Relaxed crystal structures

CsBiCl4 (C2/c), relaxed in r2SCAN+rVV10:
{"group": "C2/c", "cell": {"a": 9.859, "b": 14.442, "c": 7.046, "beta": 123.18}, "sites": [["Cs", "4e", 0, 0.1281, 0.25], ["Bi", "4e", 0, 0.5829, 0.25], ["Cl", "8f", 0.1533, 0.2908, 0.6887], ["Cl", "8f", 0.2134, 0.4523, 0.2039]]}

BiOCl (P4/nmm), relaxed in r2SCAN+rVV10:
{"group": "P4/nmm", "origin": 2, "cell": {"a": 3.887, "c": 7.377}, "sites": [["Bi", "2c", 0.25, 0.25, 0.17], ["O", "2a", 0.75, 0.25, 0], ["Cl", "2c", 0.25, 0.25, 0.6492]]}

BiOCl (P4/nmm), relaxed in r2SCAN:
{"group": "P4/nmm", "origin": 2, "cell": {"a": 3.894, "c": 7.581}, "sites": [["Bi", "2c", 0.25, 0.25, 0.1657], ["O", "2a", 0.75, 0.25, 0], ["Cl", "2c", 0.25, 0.25, 0.6554]]}

TbBiCl6 (C2), relaxed in r2SCAN+rVV10:
{"group": "C2", "cell": {"a": 6.932, "b": 11.967, "c": 6.321, "beta": 111.25}, "sites": [["Tb", "2a", 0, 0, 0], ["Bi", "2a", 0, 0.6676, 0], ["Cl", "4c", 0.2271, 0.8372, 0.2571], ["Cl", "4c", 0.2374, 0.007, 0.7516], ["Cl", "4c", 0.2468, 0.6563, 0.7498]]}

TbBiCl6 (Amm2), relaxed in r2SCAN+rVV10:
{"group": "Amm2", "cell": {"a": 8.517, "b": 3.866, "c": 11.816}, "sites": [["Tb", "2a", 0, 0, 0.244], ["Bi", "2b", 0.5, 0, 0.7628], ["Cl", "2a", 0, 0, 0.5877], ["Cl", "2b", 0.5, 0, 0.4242], ["Cl", "4c", 0.3101, 0, 0.1476], ["Cl", "4c", 0.1805, 0, 0.8556]]}

RbBiCl4 (P2/c), relaxed in r2SCAN+rVV10:
{"group": "P2/c", "cell": {"a": 7.148, "b": 7.177, "c": 7.622, "beta": 100.21}, "sites": [["Rb", "2e", 0, 0.2301, 0.25], ["Bi", "2f", 0.5, 0.6642, 0.25], ["Cl", "4g", 0.2811, 0.0798, 0.5992], ["Cl", "4g", 0.2593, 0.4204, -0.016]]}

RbBiCl4 (Cmc21), relaxed in r2SCAN+rVV10:
{"group": "Cmc2_1", "cell": {"a": 5.463, "b": 19.327, "c": 7.404}, "sites": [["Rb", "4a", 0, 0.847, 0.46], ["Bi", "4a", 0, 0.4025, 0.0148], ["Cl", "4a", 0, 0.2929, 0.2167], ["Cl", "4a", 0, 0.3295, 0.7246], ["Cl", "4a", 0, 0.464, 0.3624], ["Cl", "4a", 0, 0.91, 0.0194]]}

Tl3BiCl6 (P42/m), relaxed in r2SCAN+rVV10:
{"group": "P4_2/m", "cell": {"a": 8.875, "c": 7.368}, "sites": [["Tl", "2a", 0, 0, 0], ["Tl", "4j", 0.4166, 0.2327, 0], ["Bi", "2c", 0, 0.5, 0], ["Cl", "4j", 0.2982, 0.5659, 0], ["Cl", "8k", 0.0676, 0.294, 0.2573]]}

K3BiCl6 (P42/m), relaxed in r2SCAN+rVV10:
{"group": "P4_2/m", "cell": {"a": 8.857, "c": 7.375}, "sites": [["K", "2a", 0, 0, 0], ["K", "4j", 0.4285, 0.2287, 0], ["Bi", "2c", 0, 0.5, 0], ["Cl", "4j", 0.2994, 0.555, 0], ["Cl", "8k", 0.0541, 0.2917, 0.2603]]}

CsBiCl4 (Cmc21), relaxed in r2SCAN+rVV10:
{"group": "Cmc2_1", "cell": {"a": 5.507, "b": 19.332, "c": 7.668}, "sites": [["Cs", "4a", 0, 0.8592, 0.47], ["Bi", "4a", 0, 0.4008, 0.0114], ["Cl", "4a", 0, 0.2947, 0.2142], ["Cl", "4a", 0, 0.3256, 0.7366], ["Cl", "4a", 0, 0.4704, 0.3383], ["Cl", "4a", 0, 0.912, 0.0078]]}
